Relaxed structures: Pmc21 ScAlN2(100) [wurtzite (11-20)] on P21/c Ba2Bi2O5(100)

3 cells of ScAlN2(100) on 2 of Ba2Bi2O5(100), with [010] along [001]; the film is strained by +2.6% and +1.9% in the plane and −1.7% along its normal. The learned potential PET-MAD placed the film on the substrate, for up to three pairs of terminations. DFT then relaxed up to 6 Å on each side of the interface, with the rest of the substrate held and the rest of the film rigid, and the same atoms of each slab alone.

The interface (36 Al, 24 Ba, 24 Bi, 72 N, 60 O and 36 Sc atoms), relaxed in r2SCAN+rVV10:
252
Lattice="6.07 0 0 0 15.0854 0 0 0 53.76" pbc="T T F"
O 1.804 7.068 6.596
O 1.804 14.611 6.596
Bi 3.827 6.725 7
Bi 3.827 14.268 7
Bi 0.98 4.936 7.15
Bi 0.98 12.479 7.15
O 2.829 5.273 8.264
O 2.829 12.815 8.264
O 3.885 0.668 8.418
O 0.858 3.203 8.43
O 3.885 8.211 8.418
O 0.858 10.746 8.43
O 5.747 5.824 8.513
O 5.747 13.366 8.513
Ba 1.096 0.698 8.787
Ba 1.096 8.241 8.787
Ba 4.251 3.17 8.923
Ba 4.251 10.713 8.923
Ba 4.249 6.971 10.739
Ba 4.249 14.513 10.739
Ba 1.201 4.37 10.773
Ba 1.201 11.913 10.773
O 1.421 6.91 11.144
O 1.421 14.453 11.144
O 5.733 1.786 11.153
O 2.713 2.034 11.191
O 4.399 4.449 11.198
O 5.733 9.328 11.153
O 2.713 9.577 11.191
O 4.399 11.992 11.198
Bi 1.514 0.923 12.506
Bi 4.549 2.849 12.506
Bi 1.514 8.466 12.506
Bi 4.549 10.391 12.506
O 3.368 0 13.423
O 0.333 3.771 13.423
O 3.368 7.543 13.423
O 0.333 11.314 13.423
Bi 2.187 4.694 14.339
Bi 5.221 6.62 14.339
Bi 2.187 12.237 14.339
Bi 5.221 14.163 14.339
O 5.338 0.665 15.662
O 2.303 3.107 15.662
O 4.019 5.541 15.681
O 0.984 5.773 15.681
O 5.338 8.207 15.662
O 2.303 10.649 15.662
O 4.019 13.084 15.681
O 0.984 13.316 15.681
Ba 2.496 0.582 16.067
Ba 5.531 3.19 16.067
Ba 2.496 8.124 16.067
Ba 5.531 10.732 16.067
Ba 2.555 4.353 17.992
Ba 5.59 6.961 17.992
Ba 2.555 11.896 17.992
Ba 5.59 14.504 17.992
O 1.033 1.77 18.379
O 4.068 2.001 18.379
O 5.784 4.436 18.397
O 2.748 6.878 18.397
O 1.033 9.313 18.379
O 4.068 9.544 18.379
O 5.784 11.979 18.397
O 2.748 14.421 18.397
Bi 2.865 0.923 19.72
Bi 5.9 2.849 19.72
Bi 2.865 8.466 19.72
Bi 5.9 10.391 19.72
O 4.719 0 20.637
O 1.684 3.771 20.637
O 4.719 7.543 20.637
O 1.684 11.314 20.637
Bi 3.538 4.694 21.553
Bi 0.503 6.62 21.553
Bi 3.538 12.237 21.553
Bi 0.503 14.163 21.553
O 0.739 0.655 22.854
O 3.685 3.118 22.871
O 5.341 5.573 22.864
O 2.32 5.746 22.909
O 0.625 8.186 22.889
O 3.735 10.659 22.863
O 5.341 13.173 22.934
O 2.305 13.277 22.87
Ba 0.752 3.189 23.225
Ba 0.779 10.733 23.231
Ba 3.801 0.578 23.253
Ba 3.824 8.113 23.261
Ba 0.786 6.936 25.204
Ba 0.805 14.481 25.187
Ba 3.847 4.352 25.299
Ba 3.804 11.903 25.297
O 5.211 1.648 25.402
O 2.411 9.166 25.426
O 0.585 4.436 25.473
O 1.042 11.977 25.471
O 2.318 1.891 25.649
O 5.309 9.461 25.638
O 4.165 6.841 25.716
O 3.512 14.384 25.719
Bi 3.851 0.983 26.825
Bi 3.803 8.523 26.826
Bi 0.869 2.977 26.924
Bi 0.709 10.522 26.923
O 2.534 4.093 27.714
O 5.114 11.648 27.706
Al 1.805 4.769 29.2
N 1.7 6.618 29.181
Al 5.836 12.314 29.199
N 5.94 14.163 29.183
N 1.649 1.509 29.265
N 0.053 4.05 29.269
N 5.99 9.05 29.265
N 1.518 11.591 29.268
Al 0.104 7.295 29.602
Al 1.466 14.84 29.602
Al 0.081 2.297 29.699
Al 1.486 9.84 29.701
Sc 2.837 2.181 30.803
Sc 4.913 4.655 30.783
Sc 2.825 7.084 30.795
Sc 4.801 9.723 30.803
Sc 2.726 12.198 30.783
Sc 4.813 14.629 30.795
N 4.929 1.738 30.943
N 2.769 4.332 30.865
N 4.965 6.777 30.904
N 2.709 9.279 30.944
N 4.87 11.874 30.863
N 2.673 14.32 30.903
N 1.645 1.629 32.456
N 6.023 4.125 32.484
Al 1.749 4.745 32.477
N 1.633 6.652 32.466
Al 5.912 7.266 32.528
N 5.992 9.175 32.457
N 1.615 11.665 32.482
Al 5.889 12.29 32.476
N 6.004 14.197 32.467
Al 1.725 14.806 32.528
Al 5.914 2.233 32.552
Al 1.724 9.772 32.553
N 4.921 1.808 34.115
Sc 2.765 2.14 34.115
N 2.715 4.304 34.115
Sc 4.874 4.657 34.116
N 4.921 6.837 34.115
Sc 2.765 7.169 34.115
N 2.715 9.332 34.115
Sc 4.874 9.685 34.116
N 4.921 11.865 34.115
Sc 2.765 12.197 34.115
N 2.715 14.361 34.115
Sc 4.874 14.714 34.116
N 1.622 1.599 35.748
Al 5.902 2.23 35.748
N 6.019 4.131 35.748
Al 1.743 4.737 35.748
N 1.622 6.628 35.748
Al 5.902 7.259 35.748
N 6.019 9.16 35.748
Al 1.743 9.766 35.748
N 1.622 11.656 35.748
Al 5.902 12.287 35.748
N 6.019 14.188 35.748
Al 1.743 14.794 35.748
N 4.921 1.808 37.381
Sc 2.765 2.14 37.38
N 2.715 4.304 37.38
Sc 4.874 4.657 37.382
N 4.921 6.837 37.381
Sc 2.765 7.169 37.38
N 2.715 9.332 37.38
Sc 4.874 9.685 37.382
N 4.921 11.865 37.381
Sc 2.765 12.197 37.38
N 2.715 14.361 37.38
Sc 4.874 14.714 37.382
N 1.622 1.599 39.013
Al 5.902 2.23 39.013
N 6.019 4.131 39.013
Al 1.743 4.737 39.013
N 1.622 6.628 39.013
Al 5.902 7.259 39.013
N 6.019 9.16 39.013
Al 1.743 9.766 39.013
N 1.622 11.656 39.013
Al 5.902 12.287 39.013
N 6.019 14.188 39.013
Al 1.743 14.794 39.013
N 4.921 1.808 40.646
Sc 2.765 2.14 40.646
N 2.715 4.304 40.646
Sc 4.874 4.657 40.647
N 4.921 6.837 40.646
Sc 2.765 7.169 40.646
N 2.715 9.332 40.646
Sc 4.874 9.685 40.647
N 4.921 11.865 40.646
Sc 2.765 12.197 40.646
N 2.715 14.361 40.646
Sc 4.874 14.714 40.647
N 1.622 1.599 42.279
Al 5.902 2.23 42.279
N 6.019 4.131 42.279
Al 1.743 4.737 42.279
N 1.622 6.628 42.279
Al 5.902 7.259 42.279
N 6.019 9.16 42.279
Al 1.743 9.766 42.279
N 1.622 11.656 42.279
Al 5.902 12.287 42.279
N 6.019 14.188 42.279
Al 1.743 14.794 42.279
N 4.927 1.786 43.88
Sc 2.767 2.128 43.913
N 2.72 4.295 43.878
Sc 4.878 4.645 43.918
N 4.927 6.815 43.88
Sc 2.767 7.157 43.913
N 2.72 9.324 43.878
Sc 4.878 9.673 43.918
N 4.927 11.843 43.88
Sc 2.767 12.185 43.913
N 2.72 14.352 43.878
Sc 4.878 14.702 43.918
Al 5.871 2.183 45.544
Al 1.777 4.697 45.541
Al 5.871 7.211 45.544
Al 1.777 9.725 45.541
Al 5.871 12.24 45.544
Al 1.777 14.754 45.541
N 1.624 1.58 45.593
N 6.026 4.093 45.595
N 1.624 6.608 45.593
N 6.026 9.122 45.595
N 1.624 11.636 45.593
N 6.026 14.15 45.595
N 4.793 1.686 47.027
N 2.859 4.201 47.021
N 4.793 6.714 47.027
N 2.859 9.23 47.021
N 4.793 11.743 47.027
N 2.859 14.258 47.021
Sc 2.816 2.125 47.182
Sc 4.837 4.639 47.188
Sc 2.816 7.153 47.182
Sc 4.837 9.668 47.188
Sc 2.816 12.182 47.182
Sc 4.837 14.696 47.188

The strained slab of Pmc21 ScAlN2(100) [wurtzite (11-20)] alone (36 Al, 72 N and 36 Sc atoms), relaxed in r2SCAN+rVV10:
144
Lattice="6.07 0 0 0 15.0854 0 0 0 32" pbc="T T F"
N 1.641 1.582 7.032
N 5.989 4.096 7.032
N 1.641 6.611 7.032
N 5.989 9.125 7.032
N 1.641 11.639 7.032
N 5.989 14.153 7.032
Al 0.043 2.337 7.314
Al 1.517 4.851 7.314
Al 0.043 7.365 7.314
Al 1.517 9.879 7.314
Al 0.043 12.393 7.314
Al 1.517 14.908 7.314
Sc 2.799 2.154 8.578
Sc 4.831 4.668 8.577
Sc 2.799 7.182 8.578
Sc 4.831 9.697 8.577
Sc 2.799 12.211 8.578
Sc 4.831 14.725 8.577
N 4.934 1.797 8.667
N 2.695 4.31 8.667
N 4.934 6.825 8.667
N 2.695 9.339 8.667
N 4.934 11.854 8.667
N 2.695 14.367 8.667
N 1.63 1.643 10.256
Al 5.905 2.258 10.298
N 5.998 4.161 10.257
Al 1.723 4.77 10.298
N 1.63 6.672 10.256
Al 5.905 7.287 10.298
N 5.998 9.189 10.257
Al 1.723 9.798 10.298
N 1.63 11.7 10.256
Al 5.905 12.315 10.298
N 5.998 14.218 10.257
Al 1.723 14.827 10.298
N 4.916 1.832 11.895
Sc 2.76 2.165 11.895
N 2.71 4.328 11.895
Sc 4.869 4.681 11.896
N 4.916 6.861 11.895
Sc 2.76 7.193 11.895
N 2.71 9.356 11.895
Sc 4.869 9.71 11.896
N 4.916 11.889 11.895
Sc 2.76 12.222 11.895
N 2.71 14.385 11.895
Sc 4.869 14.738 11.896
N 1.617 1.624 13.528
Al 5.897 2.255 13.528
N 6.014 4.156 13.528
Al 1.738 4.762 13.528
N 1.617 6.652 13.528
Al 5.897 7.283 13.528
N 6.014 9.184 13.528
Al 1.738 9.79 13.528
N 1.617 11.681 13.528
Al 5.897 12.311 13.528
N 6.014 14.213 13.528
Al 1.738 14.819 13.528
N 4.916 1.832 15.161
Sc 2.76 2.165 15.16
N 2.71 4.328 15.161
Sc 4.869 4.681 15.162
N 4.916 6.861 15.161
Sc 2.76 7.193 15.16
N 2.71 9.356 15.161
Sc 4.869 9.71 15.162
N 4.916 11.889 15.161
Sc 2.76 12.222 15.16
N 2.71 14.385 15.161
Sc 4.869 14.738 15.162
N 1.617 1.624 16.793
Al 5.897 2.255 16.793
N 6.014 4.156 16.794
Al 1.738 4.762 16.793
N 1.617 6.652 16.793
Al 5.897 7.283 16.793
N 6.014 9.184 16.794
Al 1.738 9.79 16.793
N 1.617 11.681 16.793
Al 5.897 12.311 16.793
N 6.014 14.213 16.794
Al 1.738 14.819 16.793
N 4.916 1.832 18.426
Sc 2.76 2.165 18.426
N 2.71 4.328 18.426
Sc 4.869 4.681 18.427
N 4.916 6.861 18.426
Sc 2.76 7.193 18.426
N 2.71 9.356 18.426
Sc 4.869 9.71 18.427
N 4.916 11.889 18.426
Sc 2.76 12.222 18.426
N 2.71 14.385 18.426
Sc 4.869 14.738 18.427
N 1.617 1.624 20.059
Al 5.897 2.255 20.059
N 6.014 4.156 20.059
Al 1.738 4.762 20.059
N 1.617 6.652 20.059
Al 5.897 7.283 20.059
N 6.014 9.184 20.059
Al 1.738 9.79 20.059
N 1.617 11.681 20.059
Al 5.897 12.311 20.059
N 6.014 14.213 20.059
Al 1.738 14.819 20.059
N 4.922 1.81 21.66
Sc 2.763 2.152 21.693
N 2.715 4.32 21.658
Sc 4.873 4.669 21.699
N 4.922 6.839 21.66
Sc 2.763 7.181 21.693
N 2.715 9.348 21.658
Sc 4.873 9.697 21.699
N 4.922 11.867 21.66
Sc 2.763 12.209 21.693
N 2.715 14.377 21.658
Sc 4.873 14.726 21.699
Al 5.866 2.207 23.324
Al 1.772 4.721 23.321
Al 5.866 7.235 23.324
Al 1.772 9.749 23.321
Al 5.866 12.264 23.324
Al 1.772 14.778 23.321
N 1.619 1.604 23.373
N 6.021 4.118 23.376
N 1.619 6.632 23.373
N 6.021 9.146 23.376
N 1.619 11.661 23.373
N 6.021 14.175 23.376
N 4.788 1.71 24.807
N 2.854 4.225 24.802
N 4.788 6.739 24.807
N 2.854 9.254 24.802
N 4.788 11.767 24.807
N 2.854 14.282 24.802
Sc 2.811 2.149 24.963
Sc 4.832 4.663 24.968
Sc 2.811 7.178 24.963
Sc 4.832 9.692 24.968
Sc 2.811 12.206 24.963
Sc 4.832 14.721 24.968

The interface (36 Al, 24 Ba, 24 Bi, 72 N, 60 O and 36 Sc atoms), relaxed in r2SCAN+rVV10:
252
Lattice="6.07 0 0 0 15.0854 0 0 0 56" pbc="T T F"
O 1.804 7.068 7.605
O 1.804 14.611 7.605
Bi 3.827 6.725 8.009
Bi 3.827 14.268 8.009
Bi 0.98 4.936 8.159
Bi 0.98 12.479 8.159
O 2.829 5.273 9.273
O 2.829 12.815 9.273
O 3.885 0.668 9.427
O 0.858 3.203 9.44
O 3.885 8.211 9.427
O 0.858 10.746 9.44
O 5.747 5.824 9.523
O 5.747 13.366 9.523
Ba 1.096 0.698 9.797
Ba 1.096 8.241 9.797
Ba 4.251 3.17 9.932
Ba 4.251 10.713 9.932
Ba 4.249 6.971 11.748
Ba 4.249 14.513 11.748
Ba 1.201 4.37 11.783
Ba 1.201 11.913 11.783
O 5.733 1.786 12.163
O 2.713 2.034 12.201
O 4.399 4.449 12.207
O 1.421 6.91 12.153
O 5.733 9.328 12.163
O 2.713 9.577 12.201
O 4.399 11.992 12.207
O 1.421 14.453 12.153
Bi 1.514 0.923 13.515
Bi 4.549 2.849 13.515
Bi 1.514 8.466 13.515
Bi 4.549 10.391 13.515
O 3.368 0 14.432
O 0.333 3.771 14.432
O 3.368 7.543 14.432
O 0.333 11.314 14.432
Bi 2.187 4.694 15.349
Bi 5.221 6.62 15.349
Bi 2.187 12.237 15.349
Bi 5.221 14.163 15.349
O 5.338 0.665 16.671
O 2.303 3.107 16.671
O 4.019 5.541 16.69
O 0.984 5.773 16.69
O 5.338 8.207 16.671
O 2.303 10.649 16.671
O 4.019 13.084 16.69
O 0.984 13.316 16.69
Ba 2.496 0.582 17.076
Ba 5.531 3.19 17.076
Ba 2.496 8.124 17.076
Ba 5.531 10.732 17.076
Ba 2.555 4.353 19.002
Ba 5.59 6.961 19.002
Ba 2.555 11.896 19.002
Ba 5.59 14.504 19.002
O 1.033 1.77 19.388
O 4.068 2.001 19.388
O 5.784 4.436 19.407
O 2.748 6.878 19.407
O 1.033 9.313 19.388
O 4.068 9.544 19.388
O 5.784 11.979 19.407
O 2.748 14.421 19.407
Bi 2.865 0.923 20.729
Bi 5.9 2.849 20.729
Bi 2.865 8.466 20.729
Bi 5.9 10.391 20.729
O 4.719 0 21.646
O 1.684 3.771 21.646
O 4.719 7.543 21.646
O 1.684 11.314 21.646
Bi 3.538 4.694 22.563
Bi 0.503 6.62 22.563
Bi 3.538 12.237 22.563
Bi 0.503 14.163 22.563
O 0.803 0.692 23.844
O 5.373 5.525 23.845
O 0.618 8.248 23.829
O 3.653 3.122 23.884
O 2.32 5.763 23.913
O 3.823 10.727 23.885
O 2.275 13.211 23.925
O 5.377 13.251 24.03
Ba 3.799 8.201 24.125
Ba 3.778 0.59 24.166
Ba 0.816 3.224 24.371
Ba 0.757 10.705 24.4
Ba 3.981 4.607 26.147
Ba 0.858 7.149 26.177
O 2.363 9.377 26.249
O 4.321 7.096 26.347
Ba 0.679 14.631 26.279
Ba 3.778 12.036 26.399
O 5.211 1.757 26.469
O 5.303 9.909 26.511
O 0.508 4.646 26.576
O 3.268 14.633 26.557
O 2.284 2.422 26.924
Bi 3.861 8.764 27.573
Bi 3.76 1.163 27.757
O 0.196 12.626 28.06
Bi 1.181 3.771 28.27
O 2.669 5.163 28.425
Bi 0.752 10.609 28.52
O 2.935 10.904 28.686
Sc 3.55 5.123 30.318
Sc 5.743 13.094 30.258
Sc 5.61 7.684 30.434
N 5.644 0.566 30.525
Sc 5.589 2.648 30.516
N 5.57 5.601 30.479
Sc 3.724 10.514 30.5
N 5.853 10.883 30.457
Sc 3.607 0.201 30.593
N 3.605 3.023 30.593
N 3.774 8.38 30.727
N 3.778 13.263 30.751
N 2.391 5.809 31.935
N 0.721 3.28 32.028
Al 0.58 5.189 32.024
Al 2.577 7.726 32.032
N 0.765 8.342 31.956
N 0.78 13.381 32.005
Al 0.608 0.167 32.112
N 2.387 0.784 32.112
Al 2.522 2.669 32.122
Al 0.662 10.248 32.054
N 2.432 10.887 32.068
Al 2.565 12.773 32.134
Sc 5.635 7.809 33.629
N 5.674 10.633 33.646
Sc 5.625 12.815 33.612
Sc 3.526 0.23 33.745
N 5.664 0.615 33.697
Sc 5.598 2.79 33.686
N 3.455 3.15 33.738
Sc 3.497 5.329 33.654
N 5.677 5.63 33.667
N 3.464 8.101 33.739
Sc 3.514 10.27 33.709
N 3.483 13.183 33.781
Al 0.544 0.147 35.316
N 2.335 0.778 35.316
Al 2.456 2.669 35.316
N 0.662 3.275 35.316
Al 0.544 5.176 35.316
N 2.335 5.806 35.316
Al 2.456 7.697 35.316
N 0.662 8.303 35.316
Al 0.544 10.204 35.316
N 2.335 10.835 35.316
Al 2.456 12.726 35.316
N 0.662 13.332 35.316
Sc 3.478 0.237 36.948
N 5.634 0.569 36.949
N 3.428 3.102 36.949
Sc 3.478 5.266 36.948
N 5.634 5.598 36.949
N 3.428 8.131 36.949
Sc 3.478 10.294 36.948
N 5.634 10.626 36.949
N 3.428 13.159 36.949
Sc 5.587 2.749 36.95
Sc 5.587 7.778 36.95
Sc 5.587 12.806 36.95
Al 0.544 0.147 38.582
N 2.335 0.778 38.581
Al 2.456 2.669 38.581
N 0.662 3.275 38.582
Al 0.544 5.176 38.582
N 2.335 5.806 38.581
Al 2.456 7.697 38.581
N 0.662 8.303 38.582
Al 0.544 10.204 38.582
N 2.335 10.835 38.581
Al 2.456 12.726 38.581
N 0.662 13.332 38.582
Sc 3.478 0.237 40.214
N 5.634 0.569 40.214
Sc 5.587 2.749 40.216
N 3.428 3.102 40.214
Sc 3.478 5.266 40.214
N 5.634 5.598 40.214
Sc 5.587 7.778 40.216
N 3.428 8.131 40.214
Sc 3.478 10.294 40.214
N 5.634 10.626 40.214
Sc 5.587 12.806 40.216
N 3.428 13.159 40.214
Al 0.544 0.147 41.847
N 2.335 0.778 41.847
Al 2.456 2.669 41.847
N 0.662 3.275 41.847
Al 0.544 5.176 41.847
N 2.335 5.806 41.847
Al 2.456 7.697 41.847
N 0.662 8.303 41.847
Al 0.544 10.204 41.847
N 2.335 10.835 41.847
Al 2.456 12.726 41.847
N 0.662 13.332 41.847
Sc 3.478 0.237 43.48
N 5.634 0.569 43.48
Sc 5.587 2.749 43.481
N 3.428 3.102 43.48
Sc 3.478 5.266 43.48
N 5.634 5.598 43.48
Sc 5.587 7.778 43.481
N 3.428 8.131 43.48
Sc 3.478 10.294 43.48
N 5.634 10.626 43.48
Sc 5.587 12.806 43.481
N 3.428 13.159 43.48
Al 0.55 0.15 45.073
N 2.343 0.769 45.126
Al 2.445 2.667 45.073
N 0.651 3.28 45.126
Al 0.55 5.179 45.073
N 2.343 5.797 45.126
Al 2.445 7.696 45.073
N 0.651 8.309 45.126
Al 0.55 10.207 45.073
N 2.343 10.825 45.126
Al 2.445 12.725 45.073
N 0.651 13.337 45.126
N 5.653 0.604 46.708
N 3.417 3.119 46.707
N 5.653 5.632 46.708
N 3.417 8.147 46.707
N 5.653 10.661 46.708
N 3.417 13.176 46.707
Sc 3.513 0.244 46.794
Sc 5.557 2.759 46.797
Sc 3.513 5.273 46.794
Sc 5.557 7.787 46.797
Sc 3.513 10.301 46.794
Sc 5.557 12.816 46.797
Al 0.769 0.067 48.042
Al 2.231 2.579 48.042
Al 0.769 5.095 48.042
Al 2.231 7.608 48.042
Al 0.769 10.123 48.042
Al 2.231 12.636 48.042
N 2.362 0.824 48.342
N 0.64 3.339 48.344
N 2.362 5.852 48.342
N 0.64 8.367 48.344
N 2.362 10.881 48.342
N 0.64 13.396 48.344

The strained slab of Pmc21 ScAlN2(100) [wurtzite (11-20)] alone (36 Al, 72 N and 36 Sc atoms), relaxed in r2SCAN+rVV10:
144
Lattice="6.07 0 0 0 15.0854 0 0 0 32" pbc="T T F"
Sc 3.532 0.243 7.059
Sc 5.55 2.758 7.058
Sc 3.532 5.272 7.059
Sc 5.55 7.786 7.058
Sc 3.532 10.3 7.059
Sc 5.55 12.815 7.058
N 5.502 0.695 7.21
N 3.58 3.209 7.21
N 5.502 5.723 7.21
N 3.58 8.237 7.21
N 5.502 10.752 7.21
N 3.58 13.266 7.21
N 2.338 0.796 8.63
N 0.674 3.309 8.63
N 2.338 5.824 8.63
N 0.674 8.338 8.63
N 2.338 10.853 8.63
N 0.674 13.366 8.63
Al 0.525 0.185 8.686
Al 2.486 2.7 8.687
Al 0.525 5.213 8.686
Al 2.486 7.728 8.687
Al 0.525 10.242 8.686
Al 2.486 12.757 8.687
Sc 3.487 0.255 10.297
N 5.645 0.598 10.335
Sc 5.594 2.766 10.296
N 3.437 3.116 10.335
Sc 3.487 5.283 10.297
N 5.645 5.626 10.335
Sc 5.594 7.795 10.296
N 3.437 8.145 10.335
Sc 3.487 10.312 10.297
N 5.645 10.655 10.335
Sc 5.594 12.823 10.296
N 3.437 13.173 10.335
Al 0.551 0.146 11.939
N 2.341 0.776 11.939
Al 2.462 2.667 11.939
N 0.669 3.273 11.939
Al 0.551 5.174 11.939
N 2.341 5.805 11.939
Al 2.462 7.696 11.939
N 0.669 8.302 11.939
Al 0.551 10.203 11.939
N 2.341 10.834 11.939
Al 2.462 12.724 11.939
N 0.669 13.33 11.939
Sc 3.484 0.236 13.571
N 5.64 0.568 13.572
Sc 5.593 2.748 13.573
N 3.434 3.101 13.572
Sc 3.484 5.264 13.571
N 5.64 5.596 13.572
Sc 5.593 7.776 13.573
N 3.434 8.129 13.572
Sc 3.484 10.293 13.571
N 5.64 10.625 13.572
Sc 5.593 12.805 13.573
N 3.434 13.158 13.572
Al 0.551 0.146 15.204
N 2.341 0.776 15.204
Al 2.462 2.667 15.204
N 0.669 3.273 15.205
Al 0.551 5.174 15.204
N 2.341 5.805 15.204
Al 2.462 7.696 15.204
N 0.669 8.302 15.205
Al 0.551 10.203 15.204
N 2.341 10.834 15.204
Al 2.462 12.724 15.204
N 0.669 13.33 15.205
Sc 3.484 0.236 16.837
N 5.64 0.568 16.837
Sc 5.593 2.748 16.838
N 3.434 3.101 16.837
Sc 3.484 5.264 16.837
N 5.64 5.596 16.837
Sc 5.593 7.776 16.838
N 3.434 8.129 16.837
Sc 3.484 10.293 16.837
N 5.64 10.625 16.837
Sc 5.593 12.805 16.838
N 3.434 13.158 16.837
Al 0.551 0.146 18.47
N 2.341 0.776 18.47
Al 2.462 2.667 18.47
N 0.669 3.273 18.47
Al 0.551 5.174 18.47
N 2.341 5.805 18.47
Al 2.462 7.696 18.47
N 0.669 8.302 18.47
Al 0.551 10.203 18.47
N 2.341 10.834 18.47
Al 2.462 12.724 18.47
N 0.669 13.33 18.47
Sc 3.484 0.236 20.102
N 5.64 0.568 20.103
Sc 5.593 2.748 20.104
N 3.434 3.101 20.102
Sc 3.484 5.264 20.102
N 5.64 5.596 20.103
Sc 5.593 7.776 20.104
N 3.434 8.129 20.102
Sc 3.484 10.293 20.102
N 5.64 10.625 20.103
Sc 5.593 12.805 20.104
N 3.434 13.158 20.102
Al 0.556 0.149 21.695
N 2.349 0.767 21.749
Al 2.451 2.666 21.696
N 0.658 3.279 21.748
Al 0.556 5.177 21.695
N 2.349 5.796 21.749
Al 2.451 7.695 21.696
N 0.658 8.307 21.748
Al 0.556 10.206 21.695
N 2.349 10.824 21.749
Al 2.451 12.723 21.696
N 0.658 13.336 21.748
N 5.659 0.602 23.331
N 3.423 3.117 23.33
N 5.659 5.631 23.331
N 3.423 8.146 23.33
N 5.659 10.659 23.331
N 3.423 13.174 23.33
Sc 3.52 0.243 23.417
Sc 5.564 2.757 23.42
Sc 3.52 5.272 23.417
Sc 5.564 7.786 23.42
Sc 3.52 10.3 23.417
Sc 5.564 12.814 23.42
Al 0.775 0.065 24.665
Al 2.237 2.578 24.665
Al 0.775 5.093 24.665
Al 2.237 7.607 24.665
Al 0.775 10.122 24.665
Al 2.237 12.635 24.665
N 2.368 0.823 24.965
N 0.646 3.338 24.967
N 2.368 5.851 24.965
N 0.646 8.366 24.967
N 2.368 10.88 24.965
N 0.646 13.395 24.967
